Relaxed surfaces of Ag2GaAlS4 (I-4)

Miller indices refer to the conventional cell with roughly a = 5.8 Å, c = 10.6 Å. A slab's termination, or an adsorbate's site, needn't be the most stable one. Unless it was free, the lattice is the bulk crystal's, which may come from another functional.

A (101) slab (6 Ag, 3 Al, 3 Ga and 12 S atoms), relaxed in r2SCAN with the first 8 atoms held:
24
Lattice="5.744 0 0 -2.872 5.9238 0 0 0 28.6255" pbc="T T F"
S -1.444 3.469 12.224
Ga 0 1.746 12.634
S 1.678 5.827 13.263
Al 2.872 4.012 13.89
S 1.444 2.311 14.312
Ag 2.872 0.354 15.146
S -1.678 4.442 15.761
Ag 0 2.62 16.402
S 1.496 0.319 7.256
S -1.225 2.586 8.058
Ga -0.323 4.605 8.228
Al 0.027 0.876 8.825
S 1.563 4.986 9.348
Ag 3.007 2.946 10.058
S 1.178 1.29 10.742
Ag 0.02 5.402 11.338
S 4.287 0.697 17.258
Ga 2.866 4.909 17.646
S 1.697 3.045 18.284
Al 2.939 1.273 19.019
S -1.328 5.386 19.285
Ag -0.27 3.121 19.811
Ag -0.149 0.405 20.644
S 3.73 1.781 21.022

A (100) slab (8 Ag, 4 Al, 4 Ga and 16 S atoms), relaxed in r2SCAN:
32
Lattice="5.744 0 0 0 10.362 0 0 0 25.8713" pbc="T T F"
S 4.703 4.036 6.991
S 1.417 1.333 7.368
Al 5.692 2.747 8.362
Ag 2.948 4.36 8.522
Ga 2.609 0.639 8.994
Ag 5.597 8.027 9.596
S 4.563 1.22 9.798
S 1.911 9.096 10.042
S 1.139 3.845 10.058
S 4.095 6.336 10.301
Ag 2.955 2.545 11.243
Ga 5.719 5.185 11.46
Al 2.89 7.736 11.595
Ag 0.096 10.249 11.612
S 1.331 6.541 12.729
S 4.509 3.831 12.879
S 4.107 9.012 12.993
S 1.541 1.36 13.142
Al 5.726 2.555 14.276
Ag 2.776 5.068 14.259
Ga 2.897 0.004 14.412
Ag 5.661 7.726 14.629
S 4.521 1.155 15.57
S 0.961 3.915 15.829
S 1.733 9.026 15.814
S 4.053 6.401 16.073
Ag 3.019 2.846 16.275
Ga 0.263 5.82 16.878
Ag 5.668 9.541 17.349
Al 2.924 7.928 17.509
S 1.455 6.514 18.504
S 3.913 9.217 18.88

A (101) slab (6 Ag, 3 Al, 3 Ga and 12 S atoms), relaxed in r2SCAN with the first 8 atoms held:
24
Lattice="5.744 0 0 -2.872 5.9238 0 0 0 28.6371" pbc="T T F"
Ag 2.872 3.139 12.224
S 1.194 1.303 12.839
Ag 0 5.405 13.48
S -1.444 3.469 14.326
Ga 0 1.746 14.736
S 1.678 5.827 15.365
Al 2.872 4.012 15.992
S 1.444 2.311 16.413
S 0.876 3.985 7.586
Ag 2.727 5.375 7.99
Ag 2.614 2.635 8.785
S 1.532 0.394 9.363
Ga 0.078 4.483 9.614
S -1.181 2.682 10.336
Al -0.007 0.854 10.978
S 1.437 5.082 11.386
Ag 2.889 0.355 17.295
S -1.689 4.449 17.859
Ag 0.146 2.798 18.569
S 4.418 0.79 19.281
Ga 2.905 4.873 19.81
Al 2.54 1.156 20.371
S 1.643 3.155 20.575
S -1.371 5.478 21.384

A (110) slab (6 Ag, 3 Al, 3 Ga and 12 S atoms), relaxed in r2SCAN with the first 8 atoms held:
24
Lattice="6.5833 0 0 -1.5715 6.3929 0 0 0 24.8969" pbc="T T F"
S -0.652 5.447 11.262
Ag 3.292 0 11.427
Al -0.786 3.196 11.427
S 3.644 2.53 11.593
S 0.326 2.535 13.281
Ag 0 0 13.458
Ga 2.506 3.196 13.458
S 2.628 5.471 13.635
S 3.431 2.207 6.87
S -0.49 5.782 7.511
Ag 5.396 3.343 7.798
Al 3.045 0.367 7.899
Ag 2.691 2.933 9.166
S 2.824 5.596 9.239
Ga 4.976 6.382 9.393
S 0.189 2.256 9.621
S 3.485 2.231 15.277
Al 1.688 6.379 15.493
S -0.447 5.605 15.636
Ag -0.61 2.96 15.71
Ga 6.347 0.373 17
Ag 2.106 3.355 17.081
S 2.777 5.795 17.368
S 0.133 2.24 18.018

A (102) slab (12 Ag, 6 Al, 6 Ga and 24 S atoms), relaxed in r2SCAN with the first 16 atoms held:
48
Lattice="5.744 0 0 0 15.4708 0 0 0 24.3428" pbc="T T F"
S 1.444 3.459 11.047
Ag 2.872 1.337 11.201
Al 2.872 5.205 11.201
S 1.678 7.125 11.197
Ga 2.872 9.073 11.201
Ag 2.872 12.941 11.201
S 1.194 14.873 11.186
S 1.428 10.835 11.372
S 4.316 9.062 12.971
Ag 0 3.073 13.124
S 4.066 5.005 13.11
Ag 0 6.94 13.124
Al 0 10.808 13.124
S 4.55 12.727 13.121
Ga 0 14.676 13.124
S 4.3 0.967 13.296
S 1.437 7.724 6.85
S 1.706 11.348 7.119
S 1.038 3.608 7.19
S 1.404 14.993 7.528
Ag 2.428 5.6 7.778
Al 2.429 9.343 7.795
Ag 2.559 1.866 7.907
Ga 2.549 13.194 8.037
Ag 0.225 7.235 8.998
Ag 0.157 11.056 9.137
Ga 0.069 3.511 9.159
S 4.438 13.202 9.181
S 4.563 1.526 9.29
S 4.082 9.236 9.272
Al 5.739 15.113 9.283
S 4.322 5.279 9.457
S 1.448 14.639 14.904
S 1.687 2.849 15.019
Ga 2.873 4.748 15.043
S 1.225 10.626 15.014
Al 2.939 0.908 15.159
S 1.543 6.675 15.154
Ag 3.036 8.779 15.196
Ag 3.061 12.674 15.31
Al 5.405 6.69 16.272
Ag 5.427 2.54 16.404
Ga 5.325 10.537 16.531
Ag 5.262 14.307 16.56
S 4.286 4.905 16.815
S 3.881 0.822 17.121
S 4.594 8.511 17.212
S 4.31 12.173 17.448
